Relaxed surfaces of SbPd5Zn5 (P3m1)

Miller indices refer to the conventional cell with roughly a = 4.3 Å, c = 10.7 Å. A slab's termination, or an adsorbate's site, needn't be the most stable one. Unless it was free, the lattice is the bulk crystal's, which may come from another functional.

A (0001) slab (5 Pd, 1 Sb and 5 Zn atoms), relaxed in r2SCAN+rVV10 with the first 4 atoms held:
11
Lattice="4.277 0 0 -2.1385 3.7039 0 0 0 23.2172" pbc="T T F"
Pd 0 0 9.981
Zn 0 2.469 10.841
Pd 2.138 1.235 11.711
Zn 0 0 12.552
Sb 0 0 7.173
Pd 0 2.469 8.281
Zn 2.138 1.235 9.065
Pd 0 2.469 13.413
Zn 2.138 1.235 14.413
Pd 0 0 15.115
Zn 0 2.469 15.954
